Relaxed surfaces of ScPt (Pm-3m)

Miller indices refer to the conventional cell with roughly a = 3.2 Å. A slab's termination, or an adsorbate's site, needn't be the most stable one. Unless it was free, the lattice is the bulk crystal's, which may come from another functional.

A (320) slab (30 Pt and 30 Sc atoms), relaxed in PBEsol:
60
Lattice="6.5193 0 0 0 11.7529 0 0 0 28.461" pbc="T T F"
Pt 1.63 0.007 7.574
Sc 0.049 2.088 7.986
Sc 3.21 2.088 7.986
Pt 4.889 4.169 8.644
Pt 1.63 4.192 8.682
Sc 3.264 6.438 8.817
Sc 6.515 6.438 8.817
Pt 1.63 8.56 9.503
Pt 4.889 8.589 9.545
Sc 0.008 10.849 9.52
Sc 3.251 10.849 9.52
Pt 4.889 1.326 9.993
Pt 1.63 1.442 10.209
Sc 3.265 3.699 10.712
Sc 6.514 3.699 10.712
Pt 1.63 5.987 11.097
Pt 4.889 5.979 11.113
Sc 0.01 8.235 11.599
Sc 3.25 8.235 11.599
Pt 1.63 10.568 11.843
Pt 4.889 10.528 11.95
Sc 3.27 0.95 12.35
Sc 6.509 0.95 12.35
Pt 1.63 3.232 12.948
Pt 4.889 3.221 12.906
Sc 0 5.476 13.345
Sc 3.259 5.476 13.345
Pt 1.63 7.682 13.88
Pt 4.889 7.699 13.864
Sc 0 9.945 14.23
Sc 3.26 9.945 14.23
Pt 1.63 0.438 14.597
Pt 4.889 0.455 14.581
Sc 0 2.66 15.116
Sc 3.26 2.66 15.116
Pt 4.889 4.905 15.513
Pt 1.63 4.916 15.555
Sc 0.01 7.187 16.111
Sc 3.249 7.187 16.111
Pt 1.63 9.361 16.511
Pt 4.889 9.322 16.618
Sc 3.269 11.655 16.862
Sc 6.51 11.655 16.862
Pt 1.63 2.158 17.348
Pt 4.889 2.149 17.364
Sc 0.006 4.437 17.749
Sc 3.254 4.437 17.749
Pt 4.889 6.695 18.252
Pt 1.63 6.811 18.468
Sc 3.268 9.04 18.941
Sc 6.511 9.04 18.941
Pt 1.63 11.3 18.916
Pt 4.889 11.33 18.958
Sc 0.004 1.699 19.644
Sc 3.256 1.699 19.644
Pt 4.889 3.944 19.779
Pt 1.63 3.967 19.817
Sc 3.309 6.049 20.475
Sc 6.47 6.049 20.475
Pt 4.889 8.13 20.887

A (311) slab (30 Pt and 30 Sc atoms), relaxed in PBEsol:
60
Lattice="7.9845 0 0 -2.6615 8.8272 0 0 0 29.6424" pbc="T T F"
Sc 0.323 0.111 7.561
Pt 1.536 5.231 8.076
Pt 2.755 0.849 8.332
Sc 5.346 1.733 8.507
Sc 4.083 5.935 8.518
Pt -0.017 2.23 9.089
Pt -1.421 6.995 9.083
Sc 1.372 7.571 9.275
Sc 2.601 3.246 9.391
Pt 3.968 8.421 9.66
Pt 5.236 3.993 10.062
Sc -0.052 4.823 10.172
Sc 1.377 0.413 10.531
Pt 4.121 1.221 10.95
Pt 2.735 5.646 10.962
Sc 6.693 1.997 11.419
Sc 5.352 6.457 11.415
Pt 1.311 2.928 11.845
Pt 0.11 7.163 11.815
Sc 2.71 8.034 12.308
Sc 3.985 3.609 12.409
Pt -1.304 4.443 12.813
Pt -2.648 8.812 12.989
Sc 2.674 0.805 13.339
Sc 1.34 5.232 13.327
Pt 5.297 1.575 13.852
Pt 4.012 6.037 13.907
Sc 0.009 2.424 14.303
Sc -1.315 6.817 14.34
Pt 1.34 7.649 14.766
Pt 2.652 3.184 14.876
Sc 5.307 4.017 15.302
Sc 3.984 8.41 15.339
Pt -0.019 4.796 15.735
Pt 1.356 0.432 15.791
Sc 3.98 1.202 16.304
Sc 2.652 5.601 16.316
Pt 6.64 2.022 16.653
Pt 5.296 6.391 16.83
Sc 0.007 7.224 17.234
Sc 1.282 2.8 17.335
Pt 3.882 3.67 17.828
Pt 2.682 7.905 17.797
Sc 7.945 0.009 18.223
Sc 6.624 4.376 18.227
Pt 2.532 0.785 18.692
Pt 1.257 5.187 18.68
Sc 5.277 1.593 19.112
Sc 4.044 6.01 19.47
Pt -1.244 6.84 19.581
Pt 0.024 2.413 19.982
Sc 1.391 7.587 20.251
Sc 2.62 3.263 20.367
Pt 5.413 3.838 20.559
Pt 4.009 8.603 20.553
Sc 1.308 0.273 21.135
Sc -0.091 4.898 21.124
Pt 3.899 1.157 21.31
Pt 2.457 5.602 21.567
Sc 6.331 1.895 22.081

A (320) slab (15 Pt and 15 Sc atoms), relaxed in PBEsol with the first 12 atoms held:
30
Lattice="3.2597 0 0 0 11.7529 0 0 0 28.009" pbc="T T F"
Sc 0 8.137 11.518
Pt 1.63 10.397 11.97
Sc 0 0.904 12.422
Pt 1.63 3.164 12.874
Sc 0 5.424 13.326
Pt 1.63 7.685 13.778
Sc 0 9.945 14.23
Pt 1.63 0.452 14.683
Sc 0 2.712 15.135
Pt 1.63 4.972 15.587
Sc 0 7.233 16.039
Pt 1.63 9.493 16.491
Pt 1.63 11.598 7.607
Sc 0 1.904 7.948
Pt 1.63 4.064 8.632
Sc 0 6.311 8.779
Pt 1.63 8.465 9.444
Sc 0 10.766 9.557
Pt 1.63 1.286 10.212
Sc 0 3.597 10.67
Pt 1.63 5.883 11.076
Sc 0 0.004 16.894
Pt 1.63 2.245 17.394
Sc 0 4.516 17.76
Pt 1.63 6.886 18.44
Sc 0 9.123 18.826
Pt 1.63 11.376 18.959
Sc 0 1.759 19.677
Pt 1.63 4.012 19.827
Sc 0 6.037 20.448
